Relaxed structures from a DFT study of a Ge dangling bond (backed by three Si) near the interface of SiO2 on relaxed Si0.75Ge0.25(001)

They can include metastable forms and reference structures, such as a clean host or a free molecule. Learned potentials proposed many of the starting structures, and made any amorphous part.

A reaction's end (Ge24H5O72Si112, charge +1), relaxed in r2SCAN:
213
Lattice="10.9898 0 0 0 10.9898 0 0.0872 0.6446 30.3031" pbc="T T T"
O 10.519 5.228 0.021
O 10.9 0.392 0.294
O 5.304 9.124 0.419
O 3.521 10.954 0.372
Ge 1.699 7.294 0.539
Ge 6.583 1.171 0.625
Si 4.684 4.706 0.698
Si 6.56 6.273 0.731
Si 0.969 1.531 0.819
Si 9.869 10.193 0.773
Si 9.55 4.382 0.98
Si 5.764 8.24 1.733
Si 2.74 0.39 1.794
Si 2.872 5.698 1.886
Si 0.108 8.498 1.918
Si 5.578 2.922 1.963
Si 8.226 0.184 2.082
Si 10.859 2.944 2.217
Si 8.185 5.666 2.273
Si 4.204 7.107 3.234
Si 1.54 9.822 3.233
Si 4.138 1.598 3.274
Si 1.458 4.346 3.286
Si 9.692 7.15 3.324
Si 6.935 9.659 3.291
Si 9.528 1.55 3.507
Si 6.923 4.153 3.493
Ge 5.502 0.115 4.617
Si 2.856 8.459 4.646
Ge 0.075 0.135 4.677
Si 2.801 2.962 4.672
Ge 0.053 5.7 4.682
Ge 5.498 5.657 4.692
Si 8.334 8.442 4.734
Si 8.276 2.907 4.904
Ge 6.867 1.486 6.147
Ge 1.44 1.579 6.083
Si 4.129 4.297 6.106
Si 9.684 4.32 6.136
Ge 6.944 7.042 6.093
Ge 1.461 7.101 6.074
Si 4.157 9.784 6.085
Si 9.682 9.784 6.119
Si 5.537 8.438 7.449
Si 2.813 0.169 7.461
Si 0.053 2.944 7.477
Si 5.498 2.925 7.478
Si 2.792 5.677 7.467
Si 8.309 5.666 7.493
Si 0.052 8.434 7.485
Si 8.314 11.136 7.49
Si 4.141 1.563 8.834
Si 9.664 1.565 8.819
Si 1.435 4.294 8.821
Si 6.93 4.269 8.815
Si 4.161 7.068 8.801
Si 9.652 7.065 8.833
Si 1.447 9.789 8.829
Si 6.927 9.774 8.816
Si 8.316 2.929 10.186
Si 2.806 2.95 10.188
Ge 11.009 5.641 10.195
Ge 5.521 5.659 10.173
Si 2.82 8.427 10.194
Si 8.282 8.436 10.182
Ge 0.051 11.166 10.208
Ge 5.544 11.164 10.198
Ge 1.455 1.602 11.622
Ge 6.954 1.586 11.62
Si 4.15 4.291 11.582
Si 9.643 4.265 11.605
Ge 1.439 7.026 11.588
Ge 6.914 7.063 11.589
Si 4.173 9.78 11.585
Si 9.63 9.778 11.56
Si 8.281 5.65 12.94
Si 10.973 8.393 12.892
Si 2.861 11.176 12.949
Si 0.046 2.966 13.012
Si 5.552 3.006 12.962
Si 2.788 5.606 12.987
Si 5.506 8.419 12.98
Si 8.332 11.151 12.975
Si 1.379 9.781 14.138
Si 4.256 1.594 14.298
Si 9.659 1.592 14.334
Si 4.085 7.043 14.311
Si 9.656 6.978 14.284
Si 6.97 9.739 14.291
Si 1.444 4.268 14.434
Si 6.877 4.405 14.361
Si 8.288 3.02 15.631
Si 2.649 8.419 15.559
Si 8.339 8.37 15.647
Ge 0.079 11.137 15.633
Si 2.829 2.824 15.747
Ge 5.677 11.17 15.658
Ge 0.064 5.721 15.81
Ge 5.469 5.809 15.794
Ge 3.749 10.142 16.706
Si 2.011 0.818 16.842
Si 10.119 9.336 16.843
Si 7.109 1.58 17.001
Si 0.882 7.7 16.959
Si 4.203 4.234 17.083
Si 6.89 7.248 17.145
Ge 9.749 4.137 17.18
H 10.757 3.073 17.633
O 8.358 0.957 17.898
O 7.525 6.117 18.121
O 3.268 5.071 18.191
O 6.316 8.396 18.186
H 3.94 9.738 18.157
Si 5.468 2.622 18.276
O 9.726 9.756 18.395
O 1.838 0.674 18.506
O 1.114 7.599 18.609
O 4.338 1.499 18.69
Si 8.734 5.418 18.932
Si 8.836 10.933 19.06
O 0.86 5.116 19.32
Si 2.893 1.509 19.416
O 2.225 2.959 19.387
Si 2.353 4.535 19.418
O 9.752 6.591 19.438
O 6.093 3.131 19.684
Si 0.364 6.619 19.656
Si 6.458 9.067 19.655
O 7.476 10.314 19.682
O 9.721 0.713 20.194
O 5.005 9.592 20.18
O 8.081 4.734 20.258
Si 6.625 4.211 20.739
O 5.538 5.405 20.828
O 6.991 7.996 20.768
O 3.128 1.065 20.94
O 2.964 4.918 20.856
O 3.792 7.382 20.879
O 0.757 6.952 21.183
Si 4.114 5.888 21.399
Si 4.189 8.863 21.385
Si 10.255 11.298 21.671
O 2.863 9.651 21.842
O 9.932 9.723 21.828
O 0.846 0.477 21.962
Si 2.431 11.195 22.107
O 6.769 3.465 22.158
Si 6.732 8.036 22.371
O 5.258 8.689 22.618
Si 0.445 6.667 22.735
O 9.432 1.125 22.795
O 4.06 5.844 23.012
O 6.845 6.538 22.95
O 10.935 5.169 23.108
O 10.133 7.511 23.143
Si 9.438 8.943 23.142
O 7.83 8.914 23.152
O 2.984 0.598 23.576
O 1.763 6.996 23.625
Si 6.349 3.095 23.666
O 4.978 2.262 23.753
Si 9.052 1.841 24.188
Si 3.109 6.324 24.229
O 7.479 2.134 24.277
O 9.879 3.198 24.306
Si 10.037 4.779 24.399
Si 7.05 5.878 24.408
O 6.231 4.483 24.506
O 9.911 9.616 24.499
Si 3.927 1.395 24.614
O 8.615 5.53 24.56
O 2.781 5.032 25.13
O 3.897 7.395 25.154
O 3.003 2.43 25.441
O 9.403 0.961 25.492
O 6.502 6.936 25.525
O 4.659 11.431 25.72
O 10.848 5.138 25.753
Si 10.084 10.53 25.774
O 0.687 10.684 26.01
Si 3.14 3.859 26.158
Si 5.129 7.521 26.197
O 5.228 9.059 26.694
O 4.592 4.048 26.855
Si 4.502 10.473 27.025
O 9.412 9.848 27.087
Si 10.605 5.12 27.331
O 2.923 10.268 27.317
O 2.142 3.904 27.408
Si 1.443 10.867 27.421
O 4.863 6.604 27.515
O 9.098 5.653 27.686
O 1.366 1.431 27.808
O 10.708 3.619 27.979
Si 5.108 5.074 27.98
O 0.672 6.163 27.996
O 6.697 4.724 28.118
Si 1.183 2.951 28.262
O 5.091 11.104 28.426
Si 10.052 9.551 28.535
O 0.625 10.016 28.532
Si 7.927 5.517 28.749
O 10.073 7.997 28.936
Si 0.288 6.982 29.344
O 4.433 4.892 29.441
O 7.431 6.833 29.529
H 7.435 2.34 29.669
O 9.234 10.34 29.684
O 1.557 3.041 29.827
H 8.138 3.521 29.962
O 8.531 4.444 29.982
Si 5.065 11.208 30.057
H 2.788 8.949 30.298

A reaction's end (Ge24H5O72Si112, charge +1), relaxed in r2SCAN:
213
Lattice="10.9898 0 0 0 10.9898 0 0.0872 0.6446 30.3031" pbc="T T T"
O 10.522 5.244 0.104
O 10.903 0.384 0.301
O 5.324 9.147 0.406
O 3.499 10.947 0.357
Ge 1.666 7.303 0.506
Si 4.631 4.755 0.677
Si 6.557 6.25 0.711
Ge 6.482 1.199 0.808
Si 0.954 1.541 0.829
Si 9.865 10.188 0.755
Si 9.455 4.323 0.904
Si 5.771 8.23 1.705
Si 2.726 0.384 1.787
Si 2.836 5.727 1.881
Si 0.097 8.501 1.915
Si 5.564 3.031 1.989
Si 8.242 0.224 2.081
Si 10.831 2.975 2.192
Si 8.186 5.662 2.266
Si 4.205 7.109 3.221
Si 1.538 9.815 3.23
Si 4.159 1.563 3.254
Si 1.449 4.342 3.267
Si 9.688 7.143 3.311
Si 6.924 9.658 3.272
Si 9.555 1.568 3.511
Si 6.936 4.192 3.526
Ge 5.516 0.107 4.625
Si 2.817 2.977 4.649
Si 2.863 8.458 4.641
Ge 0.085 0.135 4.675
Ge 0.057 5.699 4.673
Ge 5.49 5.678 4.708
Si 8.35 8.456 4.718
Si 8.282 2.907 4.909
Ge 1.458 1.582 6.068
Si 4.13 4.299 6.107
Si 9.689 4.328 6.134
Ge 1.463 7.099 6.066
Ge 6.946 7.068 6.088
Si 4.158 9.784 6.087
Si 9.688 9.791 6.118
Ge 6.874 1.491 6.153
Si 2.819 0.176 7.459
Si 5.501 2.929 7.479
Si 0.066 2.951 7.468
Si 2.79 5.681 7.468
Si 8.314 5.68 7.486
Si 0.057 8.437 7.481
Si 5.541 8.448 7.455
Si 8.319 11.137 7.492
Si 4.147 1.566 8.836
Si 9.674 1.569 8.812
Si 1.439 4.297 8.823
Si 6.934 4.279 8.81
Si 4.166 7.069 8.8
Si 9.658 7.071 8.832
Si 1.452 9.793 8.824
Si 6.932 9.78 8.822
Si 8.326 2.938 10.177
Si 2.811 2.953 10.191
Ge 11.012 5.644 10.196
Ge 5.526 5.662 10.174
Si 2.825 8.431 10.19
Si 8.288 8.439 10.184
Ge 0.057 11.168 10.207
Ge 5.549 11.169 10.201
Ge 1.459 1.605 11.623
Ge 6.96 1.593 11.616
Si 4.154 4.295 11.584
Si 9.648 4.269 11.606
Ge 1.445 7.032 11.587
Ge 6.918 7.066 11.591
Si 4.177 9.783 11.585
Si 9.635 9.783 11.561
Si 8.285 5.652 12.941
Si 10.978 8.396 12.893
Si 0.05 2.97 13.013
Si 5.559 3.011 12.962
Si 2.793 5.611 12.988
Si 5.51 8.422 12.982
Si 2.865 11.178 12.951
Si 8.339 11.158 12.973
Si 1.384 9.783 14.141
Si 4.26 1.598 14.297
Si 9.663 1.597 14.336
Si 4.09 7.046 14.315
Si 9.66 6.981 14.285
Si 6.974 9.744 14.289
Si 1.447 4.274 14.435
Si 6.882 4.409 14.364
Si 8.294 3.025 15.635
Si 2.652 8.421 15.564
Si 8.341 8.373 15.645
Ge 0.082 11.14 15.634
Si 2.834 2.83 15.747
Ge 5.681 11.175 15.657
Ge 0.067 5.725 15.815
Ge 5.473 5.812 15.799
Ge 3.754 10.148 16.707
Si 2.015 0.823 16.84
Si 10.121 9.338 16.843
Si 7.111 1.584 17.002
Si 0.884 7.703 16.967
Si 4.206 4.238 17.089
Si 6.895 7.252 17.149
Ge 9.754 4.141 17.188
H 10.763 3.075 17.634
O 8.361 0.956 17.892
O 7.535 6.12 18.122
O 3.274 5.077 18.195
O 6.319 8.396 18.189
H 3.947 9.747 18.157
Si 5.471 2.623 18.281
O 9.721 9.753 18.394
O 1.839 0.68 18.502
O 1.114 7.604 18.616
O 4.34 1.501 18.691
Si 8.738 5.421 18.941
Si 8.834 10.933 19.058
O 0.866 5.121 19.324
Si 2.893 1.512 19.416
O 2.231 2.964 19.383
Si 2.358 4.54 19.424
O 9.756 6.592 19.448
O 6.099 3.13 19.686
Si 0.368 6.622 19.668
Si 6.458 9.068 19.66
O 7.471 10.32 19.678
O 9.723 0.711 20.188
O 5.002 9.588 20.181
O 8.081 4.734 20.263
Si 6.627 4.207 20.749
O 5.539 5.399 20.838
O 6.997 8.003 20.773
O 3.122 1.065 20.938
O 2.968 4.916 20.863
O 3.798 7.378 20.892
O 0.763 6.95 21.194
Si 4.117 5.885 21.415
Si 4.192 8.862 21.392
Si 10.25 11.288 21.666
O 2.865 9.651 21.843
O 9.93 9.712 21.815
O 0.84 0.471 21.96
Si 2.426 11.194 22.107
O 6.772 3.455 22.162
Si 6.737 8.037 22.378
O 5.265 8.695 22.622
O 9.415 1.103 22.788
Si 0.461 6.676 22.753
O 6.845 6.537 22.947
O 4.06 5.839 23.027
O 10.969 5.179 23.142
Si 9.446 8.945 23.143
O 10.143 7.515 23.152
O 7.837 8.911 23.161
O 2.977 0.601 23.572
O 1.782 7.026 23.631
Si 6.351 3.089 23.673
O 4.974 2.265 23.757
Si 9.046 1.833 24.177
Si 3.113 6.332 24.244
O 7.471 2.113 24.281
O 9.862 3.198 24.251
Si 10.041 4.771 24.408
Si 7.062 5.878 24.408
O 6.247 4.48 24.508
O 8.628 5.541 24.546
O 9.933 9.635 24.487
Si 3.915 1.402 24.613
O 2.752 5.044 25.138
O 3.913 7.39 25.172
O 2.988 2.441 25.429
O 9.423 0.972 25.487
O 6.518 6.942 25.516
O 4.636 11.43 25.721
O 10.818 5.076 25.79
Si 10.098 10.539 25.771
O 0.7 10.688 26.022
Si 3.123 3.866 26.158
Si 5.154 7.514 26.209
O 5.251 9.06 26.697
O 4.575 4.061 26.844
Si 4.501 10.461 27.017
O 9.414 9.852 27.076
O 2.932 10.218 27.33
O 2.138 3.885 27.417
Si 10.551 5.04 27.368
Si 1.458 10.838 27.436
O 4.901 6.597 27.525
O 9.048 5.532 27.737
O 1.433 1.394 27.848
O 10.71 3.531 27.988
Si 5.111 5.058 27.99
O 0.622 6.087 28.029
O 6.657 4.622 28.172
H 7.741 1.561 28.254
Si 1.201 2.918 28.275
O 5.092 11.123 28.414
H 8.246 2.026 28.543
Si 10.045 9.524 28.521
O 0.619 9.987 28.533
Si 7.919 5.331 28.865
O 10.047 7.968 28.909
O 4.379 4.912 29.437
Si 0.242 6.941 29.352
O 7.39 6.738 29.524
O 9.233 10.313 29.68
O 1.573 3.032 29.84
Si 5.039 11.211 30.037
O 8.495 4.364 30.067
H 2.767 8.957 30.283

A reaction's end (Ge24H5O72Si112, charge +1), relaxed in r2SCAN:
213
Lattice="10.9898 0 0 0 10.9898 0 0.0872 0.6446 30.3031" pbc="T T T"
H 2.711 8.317 0.006
O 10.581 5.224 0.069
O 10.912 0.372 0.284
O 5.287 9.107 0.405
O 3.498 10.933 0.382
Ge 1.704 7.309 0.544
Ge 6.588 1.194 0.556
Si 0.958 1.522 0.836
Si 4.688 4.704 0.775
Si 6.542 6.253 0.75
Si 9.864 10.192 0.775
Si 9.511 4.339 0.912
Si 5.755 8.238 1.727
Si 2.731 0.384 1.806
Si 2.848 5.697 1.9
Si 0.1 8.499 1.925
Si 8.205 0.201 2.048
Si 5.588 2.889 1.966
Si 10.832 2.949 2.201
Si 8.208 5.654 2.25
Si 4.2 7.102 3.236
Si 1.532 9.819 3.242
Si 4.133 1.593 3.279
Si 1.437 4.329 3.284
Si 9.682 7.146 3.321
Si 6.934 9.666 3.272
Si 9.519 1.543 3.49
Si 6.926 4.155 3.477
Ge 5.499 0.109 4.613
Si 2.851 8.454 4.649
Ge 0.061 0.133 4.673
Si 2.793 2.96 4.67
Ge 5.497 5.647 4.686
Ge 0.043 5.695 4.678
Si 8.327 8.446 4.723
Si 8.273 2.904 4.893
Ge 6.864 1.485 6.14
Ge 1.431 1.576 6.078
Si 4.124 4.293 6.103
Si 9.677 4.314 6.133
Ge 6.939 7.042 6.083
Ge 1.454 7.093 6.071
Si 4.155 9.78 6.084
Si 9.673 9.781 6.116
Si 5.534 8.434 7.446
Si 2.807 0.166 7.456
Si 0.048 2.941 7.474
Si 5.494 2.921 7.474
Si 2.788 5.674 7.465
Si 8.303 5.664 7.486
Si 0.046 8.43 7.481
Si 8.308 11.136 7.487
Si 4.137 1.559 8.83
Si 9.659 1.563 8.816
Si 1.43 4.29 8.818
Si 6.925 4.267 8.811
Si 4.157 7.065 8.799
Si 9.647 7.061 8.829
Si 1.442 9.785 8.825
Si 6.923 9.772 8.813
Si 2.802 2.947 10.185
Si 8.312 2.928 10.184
Ge 11.005 5.638 10.191
Ge 5.517 5.655 10.17
Si 2.816 8.425 10.191
Si 8.279 8.434 10.178
Ge 0.047 11.163 10.204
Ge 5.539 11.161 10.195
Ge 1.451 1.599 11.619
Ge 6.949 1.583 11.616
Si 4.146 4.288 11.579
Si 9.64 4.263 11.604
Ge 1.435 7.024 11.585
Ge 6.91 7.061 11.586
Si 4.169 9.778 11.583
Si 9.626 9.776 11.557
Si 8.277 5.648 12.938
Si 10.97 8.391 12.889
Si 2.857 11.175 12.948
Si 0.043 2.963 13.01
Si 5.548 3.003 12.96
Si 2.785 5.604 12.984
Si 5.503 8.416 12.979
Si 8.328 11.149 12.971
Si 1.376 9.779 14.136
Si 4.252 1.593 14.299
Si 9.656 1.589 14.331
Si 4.082 7.04 14.31
Si 9.652 6.976 14.281
Si 6.967 9.737 14.29
Si 1.443 4.266 14.433
Si 6.873 4.402 14.36
Si 8.285 3.016 15.63
Si 2.646 8.417 15.557
Si 8.337 8.369 15.645
Ge 0.075 11.135 15.631
Ge 5.674 11.168 15.659
Si 2.827 2.824 15.751
Ge 0.063 5.721 15.805
Ge 5.465 5.807 15.796
Ge 3.746 10.141 16.706
Si 2.007 0.816 16.841
Si 10.117 9.334 16.842
Si 7.106 1.577 17.003
Si 0.88 7.698 16.956
Si 4.202 4.233 17.09
Si 6.888 7.246 17.142
Ge 9.748 4.136 17.174
H 10.754 3.075 17.636
O 8.352 0.955 17.907
O 7.522 6.119 18.127
O 3.271 5.064 18.208
O 6.313 8.393 18.186
H 3.932 9.737 18.158
Si 5.468 2.618 18.282
O 9.725 9.752 18.398
O 1.833 0.672 18.507
O 1.114 7.595 18.607
O 4.335 1.497 18.694
Si 8.734 5.416 18.926
Si 8.834 10.928 19.061
O 0.859 5.112 19.333
Si 2.889 1.503 19.416
O 2.22 2.953 19.406
Si 2.35 4.528 19.429
O 9.75 6.587 19.444
O 6.09 3.112 19.703
Si 0.363 6.618 19.654
Si 6.458 9.06 19.654
O 7.477 10.306 19.692
O 9.72 0.707 20.199
O 5.005 9.58 20.189
O 8.08 4.729 20.255
Si 6.628 4.206 20.738
O 5.537 5.395 20.832
O 6.992 7.986 20.767
O 3.128 1.052 20.939
O 2.958 4.91 20.872
O 3.79 7.372 20.902
O 0.757 6.96 21.182
Si 4.115 5.875 21.408
Si 4.192 8.855 21.394
Si 10.256 11.291 21.672
O 9.928 9.718 21.832
O 2.87 9.643 21.861
O 0.847 11.455 21.972
Si 2.434 11.189 22.11
O 6.783 3.483 22.173
Si 6.735 8.024 22.367
O 5.266 8.679 22.626
Si 0.458 6.67 22.732
O 9.439 1.123 22.801
O 6.84 6.522 22.948
O 4.071 5.818 23.027
O 10.952 5.17 23.109
Si 9.443 8.938 23.149
O 10.154 7.514 23.163
O 7.835 8.887 23.159
O 2.991 0.604 23.576
O 1.78 6.997 23.619
Si 6.366 3.091 23.671
O 4.989 2.271 23.761
Si 9.064 1.834 24.194
Si 3.121 6.33 24.23
O 7.487 2.125 24.292
O 9.873 3.205 24.307
Si 10.055 4.784 24.399
Si 7.069 5.881 24.405
O 9.899 9.629 24.501
Si 3.933 1.398 24.614
O 6.276 4.467 24.551
O 8.634 5.544 24.563
O 3.916 7.407 25.143
O 2.789 5.059 25.165
O 3.013 2.449 25.43
O 9.412 0.967 25.506
O 6.513 6.929 25.53
O 4.658 11.451 25.735
O 10.862 5.134 25.756
Si 10.085 10.527 25.786
O 0.687 10.679 26.012
Si 3.139 3.863 26.163
Si 5.148 7.552 26.177
O 5.256 9.082 26.676
O 4.613 4.074 26.857
Si 4.502 10.481 27.037
O 9.413 9.832 27.09
H 6.948 4.047 27.322
Si 10.615 5.096 27.336
O 2.925 10.227 27.293
O 2.191 3.888 27.446
Si 1.451 10.841 27.424
O 4.867 6.641 27.512
O 9.075 5.578 27.668
O 1.411 1.409 27.807
O 10.741 3.584 27.945
O 6.721 4.683 28.02
Si 5.027 5.129 27.989
O 0.664 6.145 28.006
Si 1.207 2.923 28.276
O 5.069 11.111 28.436
Si 10.051 9.523 28.541
O 0.627 9.986 28.524
Si 8.033 5.449 28.872
O 10.06 7.963 28.933
Si 0.298 6.969 29.366
O 4.515 4.906 29.47
O 7.264 6.729 29.463
H 7.373 2.362 29.608
O 9.239 10.317 29.685
O 1.565 3.023 29.837
O 8.548 4.446 30.016
Si 5.059 11.214 30.083

A reaction's end (Ge24H5O72Si112, charge +1), relaxed in r2SCAN:
213
Lattice="10.9898 0 0 0 10.9898 0 0.0872 0.6446 30.3031" pbc="T T T"
O 10.528 5.238 0.108
O 10.904 0.384 0.303
O 5.319 9.145 0.41
O 3.494 10.945 0.358
Ge 1.668 7.304 0.511
Si 4.631 4.753 0.679
Si 6.554 6.248 0.712
Ge 6.476 1.196 0.809
Si 0.953 1.544 0.827
Si 9.863 10.191 0.754
Si 9.456 4.322 0.907
Si 5.77 8.228 1.708
Si 2.724 0.386 1.788
Si 2.836 5.726 1.883
Si 0.095 8.502 1.915
Si 5.564 3.031 1.992
Si 8.239 0.224 2.082
Si 10.831 2.974 2.195
Si 8.186 5.663 2.266
Si 4.204 7.109 3.223
Si 1.535 9.817 3.23
Si 4.158 1.563 3.255
Si 1.448 4.342 3.268
Si 9.687 7.144 3.312
Si 6.923 9.658 3.273
Si 9.553 1.568 3.512
Si 6.936 4.192 3.527
Ge 5.516 0.107 4.626
Si 2.861 8.459 4.641
Ge 0.083 0.136 4.677
Si 2.817 2.978 4.651
Ge 0.056 5.7 4.673
Ge 5.49 5.678 4.709
Si 8.349 8.457 4.719
Si 8.281 2.908 4.91
Ge 1.457 1.583 6.069
Si 4.13 4.3 6.108
Si 9.689 4.329 6.135
Ge 1.462 7.101 6.067
Ge 6.946 7.068 6.089
Si 4.156 9.784 6.088
Si 9.687 9.791 6.119
Ge 6.873 1.492 6.154
Si 2.819 0.177 7.46
Si 5.501 2.93 7.48
Si 0.066 2.953 7.468
Si 2.789 5.682 7.468
Si 8.313 5.681 7.487
Si 0.057 8.438 7.482
Si 5.54 8.448 7.456
Si 8.318 11.138 7.493
Si 4.146 1.567 8.837
Si 9.674 1.57 8.812
Si 1.439 4.298 8.823
Si 6.933 4.28 8.81
Si 4.165 7.07 8.8
Si 9.658 7.072 8.833
Si 1.451 9.794 8.825
Si 6.931 9.781 8.822
Si 8.326 2.939 10.178
Si 2.81 2.954 10.191
Ge 11.012 5.646 10.196
Ge 5.525 5.663 10.175
Si 2.824 8.432 10.191
Si 8.287 8.441 10.185
Ge 0.056 11.169 10.207
Ge 5.548 11.171 10.202
Ge 1.458 1.606 11.624
Ge 6.959 1.594 11.616
Si 4.154 4.296 11.584
Si 9.647 4.27 11.606
Ge 1.445 7.033 11.587
Ge 6.918 7.067 11.591
Si 4.177 9.784 11.586
Si 9.634 9.784 11.561
Si 8.285 5.653 12.942
Si 10.978 8.397 12.893
Si 0.05 2.97 13.014
Si 5.558 3.011 12.962
Si 2.792 5.612 12.988
Si 5.509 8.423 12.982
Si 2.864 11.179 12.951
Si 8.338 11.159 12.973
Si 1.383 9.783 14.141
Si 4.26 1.598 14.297
Si 9.663 1.597 14.336
Si 4.089 7.047 14.315
Si 9.66 6.981 14.286
Si 6.974 9.745 14.289
Si 1.447 4.274 14.436
Si 6.882 4.41 14.364
Si 8.293 3.025 15.634
Si 2.651 8.421 15.564
Si 8.341 8.374 15.645
Ge 0.081 11.139 15.634
Si 2.833 2.829 15.746
Ge 5.681 11.174 15.657
Ge 0.067 5.725 15.815
Ge 5.473 5.812 15.798
Ge 3.754 10.147 16.706
Si 2.014 0.822 16.84
Si 10.121 9.338 16.845
Si 7.112 1.583 17.002
Si 0.884 7.703 16.968
Si 4.206 4.237 17.087
Si 6.895 7.252 17.148
Ge 9.753 4.14 17.187
H 10.762 3.075 17.631
O 8.362 0.957 17.894
O 7.535 6.122 18.121
O 3.273 5.075 18.193
O 6.317 8.398 18.186
H 3.946 9.745 18.156
Si 5.47 2.622 18.278
O 9.721 9.754 18.395
O 1.839 0.677 18.502
O 1.113 7.602 18.617
O 4.34 1.499 18.689
Si 8.736 5.421 18.94
Si 8.834 10.934 19.059
O 0.865 5.118 19.319
Si 2.893 1.509 19.415
O 2.23 2.962 19.381
Si 2.358 4.537 19.421
O 9.756 6.59 19.449
O 6.096 3.131 19.684
Si 0.369 6.619 19.668
Si 6.456 9.069 19.657
O 7.47 10.32 19.677
O 9.72 0.711 20.191
O 5.001 9.589 20.179
O 8.079 4.735 20.261
Si 6.625 4.208 20.747
O 5.537 5.399 20.838
O 6.995 8.002 20.77
O 3.124 1.064 20.938
O 2.966 4.915 20.861
O 3.795 7.378 20.884
O 0.766 6.941 21.194
Si 4.114 5.886 21.41
Si 4.189 8.861 21.388
Si 10.25 11.29 21.67
O 2.862 9.649 21.84
O 9.932 9.714 21.82
O 0.841 0.473 21.959
Si 2.426 11.192 22.105
O 6.77 3.453 22.159
Si 6.735 8.037 22.375
O 5.261 8.691 22.618
O 9.418 1.109 22.791
Si 0.454 6.666 22.751
O 6.847 6.536 22.942
O 4.054 5.845 23.023
O 10.961 5.168 23.138
O 10.131 7.503 23.138
Si 9.444 8.938 23.14
O 7.835 8.913 23.157
O 2.979 0.596 23.572
O 1.77 7.016 23.637
Si 6.349 3.09 23.67
O 4.981 2.252 23.755
Si 9.051 1.832 24.185
Si 3.108 6.328 24.244
O 7.481 2.134 24.285
O 9.888 3.184 24.284
Si 10.042 4.764 24.412
Si 7.056 5.873 24.402
O 6.227 4.483 24.499
O 8.617 5.514 24.539
O 9.936 9.613 24.49
Si 3.919 1.394 24.613
O 2.759 5.034 25.134
O 3.909 7.384 25.174
O 2.995 2.433 25.43
O 9.405 0.95 25.487
O 6.516 6.94 25.51
O 4.639 11.421 25.719
O 10.816 5.103 25.787
Si 10.093 10.524 25.771
O 0.693 10.686 26.021
Si 3.128 3.859 26.158
Si 5.152 7.508 26.208
O 5.246 9.052 26.701
O 4.58 4.051 26.846
Si 4.498 10.455 27.018
O 9.413 9.835 27.078
O 2.927 10.217 27.324
O 2.141 3.883 27.414
Si 10.551 5.05 27.365
Si 1.454 10.838 27.433
O 4.907 6.587 27.523
O 9.047 5.539 27.739
O 1.425 1.395 27.844
O 10.71 3.538 27.975
Si 5.115 5.049 27.991
O 0.622 6.096 28.032
O 6.662 4.609 28.174
H 7.63 2.038 28.273
Si 1.196 2.92 28.269
O 5.082 11.116 28.417
H 8.015 1.437 28.486
Si 10.045 9.521 28.525
O 0.618 9.985 28.532
Si 7.921 5.329 28.867
O 10.045 7.971 28.931
O 4.384 4.907 29.439
Si 0.244 6.941 29.36
O 7.383 6.734 29.523
O 9.232 10.327 29.673
O 1.566 3.033 29.836
Si 5.033 11.207 30.038
O 8.497 4.365 30.07
H 2.769 8.958 30.287
